Relaxed surfaces of Ba2MgUO6 (Fm-3m)

Miller indices refer to the conventional cell with roughly a = 8.3 Å. A slab's termination, or an adsorbate's site, needn't be the most stable one. Unless it was free, the lattice is the bulk crystal's, which may come from another functional.

A (110) slab (8 Ba, 4 Mg, 24 O and 4 U atoms), relaxed in r2SCAN+rVV10:
40
Lattice="5.9091 0 0 0 8.3568 0 0 0 27.6039" pbc="T T F"
O 1.394 0 8.099
O 4.515 0 8.099
U 2.955 0 9.25
O 2.955 2.223 9.345
O 2.955 6.133 9.345
Ba 0 1.912 9.395
Ba 0 6.445 9.395
Mg 2.955 4.178 9.653
O 1.502 0 10.838
O 4.407 0 10.838
O 1.405 4.178 10.811
O 4.505 4.178 10.811
Mg 0 0 12.332
Ba 2.955 2.013 12.291
O 0 2.098 12.317
U 0 4.178 12.328
O 0 6.259 12.317
Ba 2.955 6.344 12.291
O 1.482 0 13.817
O 4.427 0 13.817
O 1.473 4.178 13.787
O 4.437 4.178 13.787
U 2.955 0 15.276
O 2.955 2.08 15.287
Ba 0 2.165 15.313
Mg 2.955 4.178 15.272
Ba 0 6.191 15.313
O 2.955 6.277 15.287
O 1.55 0 16.793
O 4.359 0 16.793
O 1.452 4.178 16.766
O 4.457 4.178 16.766
Mg 0 0 17.951
Ba 2.955 2.267 18.209
Ba 2.955 6.09 18.209
O 0 1.955 18.259
O 0 6.402 18.259
U 0 4.178 18.354
O 1.56 4.178 19.505
O 4.349 4.178 19.505

A (210) slab (12 Ba, 6 Mg, 36 O and 6 U atoms), relaxed in r2SCAN+rVV10 with the first 30 atoms held:
60
Lattice="8.3568 0 0 -4.1784 9.3432 0 0 0 27.9325" pbc="T T F"
O 0 0.939 11.619
O 4.178 0.93 11.637
O -2.099 5.606 11.628
Mg 0 5.606 11.628
O 2.099 5.606 11.628
U 4.178 5.606 11.628
Ba 2.089 2.803 12.562
Ba 6.268 2.803 12.562
O 0 7.484 12.567
O 4.178 7.465 12.558
Mg 0 0 13.497
O 2.099 0 13.497
U 4.178 0 13.497
O 6.257 0 13.497
O 0 4.667 13.506
O 4.178 4.676 13.488
O 0 1.878 14.436
O 4.178 1.86 14.427
Ba -2.089 6.54 14.431
Ba 2.089 6.54 14.431
U 0 3.737 15.365
O 2.079 3.737 15.365
Mg 4.178 3.737 15.365
O 6.278 3.737 15.365
O 0 8.413 15.356
O 4.178 8.404 15.375
Ba 2.089 0.934 16.3
Ba 6.268 0.934 16.3
O 0 5.597 16.295
O 4.178 5.615 16.304
O 0 3.167 8.13
O 0 0.013 9.025
Ba -1.862 4.81 9.023
Ba 1.862 4.81 9.023
U 0 1.847 9.674
O 2.208 1.852 9.735
O 6.149 1.852 9.735
O 0 6.409 9.686
O 4.178 6.48 9.8
Mg 4.178 1.977 10
O 4.178 3.797 10.601
Ba -2.141 8.404 10.66
Ba 2.141 8.404 10.66
O 0 3.647 10.781
Mg 0 7.559 17.099
O -2.034 7.391 17.195
O 2.034 7.391 17.195
O 4.178 2.807 17.264
O 0 2.99 17.325
U 4.178 7.504 17.275
O 0 0.11 17.927
Ba 2.27 4.666 18.081
Ba 6.087 4.666 18.081
O 4.178 0.132 18.15
Mg 0 1.751 18.847
O 4.178 6.406 18.899
O 2.073 1.96 19.077
O 6.284 1.96 19.077
U 4.178 1.814 19.153
O 4.178 3.528 19.917

A (100) slab (6 Ba, 3 Mg, 18 O and 3 U atoms), relaxed in r2SCAN+rVV10:
30
Lattice="5.9091 0 0 0 5.9091 0 0 0 28.3352" pbc="T T F"
O 0 0 7.936
Ba 2.955 0 8.195
U 0 0 9.89
O 1.571 1.443 9.94
O 4.338 1.443 9.94
O 1.571 4.466 9.94
O 4.338 4.466 9.94
Mg 2.955 2.955 10.153
O 0 0 11.964
Ba 0 2.955 11.979
Ba 2.955 0 12.075
O 2.955 2.955 12.111
Mg 0 0 14.168
O 1.479 1.483 14.168
O 4.43 1.483 14.168
U 2.955 2.955 14.168
O 1.479 4.427 14.168
O 4.43 4.427 14.168
O 2.955 2.955 16.224
Ba 2.955 0 16.26
O 0 0 16.372
Ba 0 2.955 16.356
Mg 2.955 2.955 18.182
U 0 0 18.445
O 1.571 1.443 18.395
O 4.338 1.443 18.395
O 1.571 4.466 18.395
O 4.338 4.466 18.395
Ba 2.955 0 20.14
O 0 0 20.399

A (111) slab (12 Ba, 6 Mg, 36 O and 6 U atoms), relaxed in r2SCAN+rVV10 with the first 22 atoms held:
60
Lattice="5.9091 0 0 0 10.2349 0 0 0 30.2744" pbc="T T F"
Mg 0 3.412 12.725
Mg 2.955 8.529 12.725
O 0 1.698 13.937
Ba 2.955 1.706 13.931
O 1.484 4.269 13.937
O 4.425 4.269 13.937
Ba 0 6.823 13.931
O 2.955 6.815 13.937
O 1.47 9.386 13.937
O 4.439 9.386 13.937
U 0 0 15.137
U 2.955 5.117 15.137
O 1.47 0.849 16.338
O 4.439 0.849 16.338
Ba 0 3.412 16.343
O 2.955 3.42 16.338
O 1.484 5.966 16.338
O 4.425 5.966 16.338
O 0 8.537 16.338
Ba 2.955 8.529 16.343
Mg 2.955 1.706 17.55
Mg 0 6.823 17.55
Mg 0.114 0.035 8.395
O 1.87 0.498 8.808
O 5.64 8.549 8.966
O 4.794 1.228 9.107
O 2.793 3.32 9.224
Ba 2.965 8.277 9.189
Ba 0.029 3.617 9.256
O 4.488 5.886 9.325
O 1.455 6.077 9.252
U 3 1.672 10.205
U 5.897 6.862 10.327
O 3.107 0.007 11.391
O 1.363 2.361 11.41
Ba 2.954 5.073 11.491
O 4.41 7.659 11.537
O 1.438 7.848 11.473
Ba 5.903 0.034 11.636
O 4.318 2.625 11.551
O 0.106 5.125 11.579
Ba 0.006 10.2 18.639
O 1.499 2.576 18.738
O 5.803 5.11 18.695
O 1.591 7.61 18.723
O 4.471 2.387 18.802
Ba 2.955 5.162 18.784
O 4.546 7.874 18.865
O 2.802 10.228 18.883
U 0.012 3.373 19.948
U 2.909 8.563 20.069
O 1.421 4.349 20.95
O 4.454 4.158 21.022
Ba 5.88 6.618 21.019
Ba 2.944 1.958 21.086
O 3.116 6.915 21.051
O 1.115 9.007 21.167
O 0.269 1.686 21.309
O 4.039 9.737 21.466
Mg 5.795 10.2 21.879

A (210) slab (12 Ba, 6 Mg, 36 O and 6 U atoms), relaxed in r2SCAN+rVV10:
60
Lattice="8.3568 0 0 -4.1784 9.3432 0 0 0 27.0118" pbc="T T F"
O 4.089 3.773 8.167
Ba 2.358 8.788 8.162
O 2.072 5.779 8.575
O -2.055 5.421 8.843
U 4.186 5.555 8.782
O 4.422 0.766 8.898
O -0.267 1.125 8.978
Mg 0.012 5.683 9.113
Ba 1.946 2.469 9.517
O 4.206 7.375 9.518
Ba 6.232 2.771 9.809
O 0.009 7.342 10.046
O 0.169 4.321 10.492
Mg 0.018 0.051 10.728
O 4.098 4.87 10.747
U -0.022 9.311 10.733
O 2.073 0.088 10.766
O 2.095 9.171 10.807
O 4.219 1.911 11.522
Ba -2.137 6.573 11.647
Ba 2.133 6.539 11.674
O -0.025 1.792 11.877
U 0.02 3.728 12.544
Mg 4.17 3.732 12.533
O 6.305 3.813 12.466
O 4.251 8.202 12.496
O -0.097 8.543 12.648
O 2.075 3.695 12.661
O 0.015 5.662 13.293
Ba 2.113 0.948 13.505
Ba 6.243 0.921 13.507
O 4.164 5.55 13.719
O 4.276 2.669 14.363
O 2.104 7.517 14.351
O -0.073 3.009 14.516
O -2.127 7.399 14.546
Mg 0.009 7.479 14.479
U 4.158 7.484 14.468
O 0.025 0.077 15.135
Ba 2.045 4.673 15.338
Ba -2.041 4.639 15.365
O -0.041 9.301 15.49
O 6.283 1.781 16.246
O 2.083 2.041 16.205
Mg -0.018 1.818 16.284
U 4.2 1.9 16.279
O 0.08 6.342 16.265
O 4.009 6.891 16.52
O 4.169 3.869 16.966
Ba -2.054 8.441 17.203
O -0.028 3.837 17.494
Ba 2.232 8.743 17.495
Mg 4.167 5.528 17.899
O 0.267 0.743 18.034
O 3.935 1.103 18.114
U -0.008 5.657 18.229
O -2.124 5.791 18.169
O 2.106 5.432 18.437
O 0.089 7.439 18.845
Ba 1.82 2.424 18.85

A (110) slab (12 Ba, 6 Mg, 36 O and 6 U atoms), relaxed in r2SCAN+rVV10 with the first 24 atoms held:
60
Lattice="5.9091 0 0 0 8.3568 0 0 0 33.513" pbc="T T F"
O 1.484 0 13.809
O 4.425 0 13.809
O 1.47 4.178 13.795
O 4.439 4.178 13.795
U 2.955 0 15.279
Ba 0 2.089 15.279
O 2.955 2.079 15.279
Mg 2.955 4.178 15.279
Ba 0 6.268 15.279
O 2.955 6.278 15.279
O 1.484 0 16.749
O 4.425 0 16.749
O 1.47 4.178 16.764
O 4.439 4.178 16.764
Mg 0 0 18.234
O 0 2.099 18.234
Ba 2.955 2.089 18.234
U 0 4.178 18.234
O 0 6.257 18.234
Ba 2.955 6.268 18.234
O 1.484 0 19.718
O 4.425 0 19.718
O 1.47 4.178 19.704
O 4.439 4.178 19.704
O 1.395 0 8.096
O 4.514 0 8.096
U 2.955 0 9.247
O 2.955 2.225 9.348
O 2.955 6.132 9.348
Ba 0 1.913 9.397
Ba 0 6.444 9.397
Mg 2.955 4.178 9.66
O 1.501 0 10.832
O 4.408 0 10.832
O 1.406 4.178 10.822
O 4.503 4.178 10.822
Mg 0 0 12.322
Ba 2.955 2.014 12.29
O 0 2.094 12.322
U 0 4.178 12.339
O 0 6.263 12.322
Ba 2.955 6.343 12.29
U 2.955 0 21.174
O 2.955 2.084 21.191
Ba 0 2.164 21.223
Mg 2.955 4.178 21.191
Ba 0 6.193 21.223
O 2.955 6.272 21.191
O 1.549 0 22.691
O 4.36 0 22.691
O 1.453 4.178 22.681
O 4.456 4.178 22.681
Mg 0 0 23.853
Ba 2.955 2.266 24.116
Ba 2.955 6.091 24.116
O 0 1.954 24.165
O 0 6.403 24.165
U 0 4.178 24.266
O 1.56 4.178 25.417
O 4.349 4.178 25.417

A (210) slab (18 Ba, 9 Mg, 54 O and 9 U atoms), relaxed in r2SCAN+rVV10 with the first 30 atoms held:
90
Lattice="8.3568 0 0 -4.1784 9.3432 0 0 0 33.5384" pbc="T T F"
O 0 1.878 14.436
O 4.178 1.86 14.427
Ba -2.089 6.54 14.431
Ba 2.089 6.54 14.431
U 0 3.737 15.365
O 2.079 3.737 15.365
Mg 4.178 3.737 15.365
O 6.278 3.737 15.365
O 0 8.413 15.356
O 4.178 8.404 15.375
Ba 2.089 0.934 16.3
Ba 6.268 0.934 16.3
O 0 5.597 16.295
O 4.178 5.615 16.304
O 0 2.808 17.225
O 4.178 2.798 17.243
O -2.099 7.475 17.234
Mg 0 7.475 17.234
O 2.099 7.475 17.234
U 4.178 7.475 17.234
O 4.178 0.009 18.173
Ba -2.089 4.672 18.168
Ba 2.089 4.672 18.168
O 4.178 9.334 18.164
Mg 0 1.869 19.103
O 2.099 1.869 19.103
U 4.178 1.869 19.103
O 6.257 1.869 19.103
O 0 6.536 19.112
O 4.178 6.545 19.094
O 0 3.198 8.092
O 0 0.018 9.008
Ba -1.864 4.831 9.047
Ba 1.864 4.831 9.047
U 0 1.872 9.618
O 2.204 1.907 9.707
O 6.153 1.907 9.707
O 0 6.471 9.707
O 4.178 6.415 9.798
Mg 4.178 1.975 10.023
Ba -2.129 8.417 10.64
Ba 2.129 8.417 10.64
O 0 3.681 10.742
O 4.178 3.761 10.732
O 4.178 0.744 11.528
O 0 0.999 11.572
Mg 0 5.67 11.628
O -2.083 5.608 11.657
O 2.083 5.608 11.657
U 4.178 5.62 11.662
Ba 2.001 2.792 12.542
Ba 6.355 2.792 12.542
O 4.178 7.526 12.509
O 0 7.466 12.65
Mg 0 0.015 13.463
O 2.103 0.007 13.473
O 6.253 0.007 13.473
O 0 4.657 13.509
O 4.178 4.727 13.511
U 0 9.336 13.497
O 4.178 3.741 19.997
O 0 3.738 20.134
Ba -2.133 8.409 20.058
Ba 2.133 8.409 20.058
O 0 0.822 20.979
O 4.178 0.994 20.971
O -2.068 5.6 21.001
U 0 5.634 21.001
O 2.068 5.6 21.001
Mg 4.178 5.572 20.967
Ba 2.097 2.752 21.921
Ba 6.259 2.752 21.921
O 4.178 7.412 21.9
O 0 7.481 21.947
Mg 4.178 0.072 22.704
O -2.044 9.244 22.796
O 2.044 9.244 22.796
O 4.178 4.606 22.87
U 4.178 9.321 22.891
O 0 4.888 22.975
O 0 1.955 23.5
Ba -2.272 6.483 23.702
Ba 2.272 6.483 23.702
O 4.178 1.94 23.787
Mg 0 3.587 24.443
O 4.178 8.239 24.519
O 2.076 3.779 24.69
O 6.281 3.779 24.69
U 4.178 3.634 24.77
O 4.178 5.358 25.518
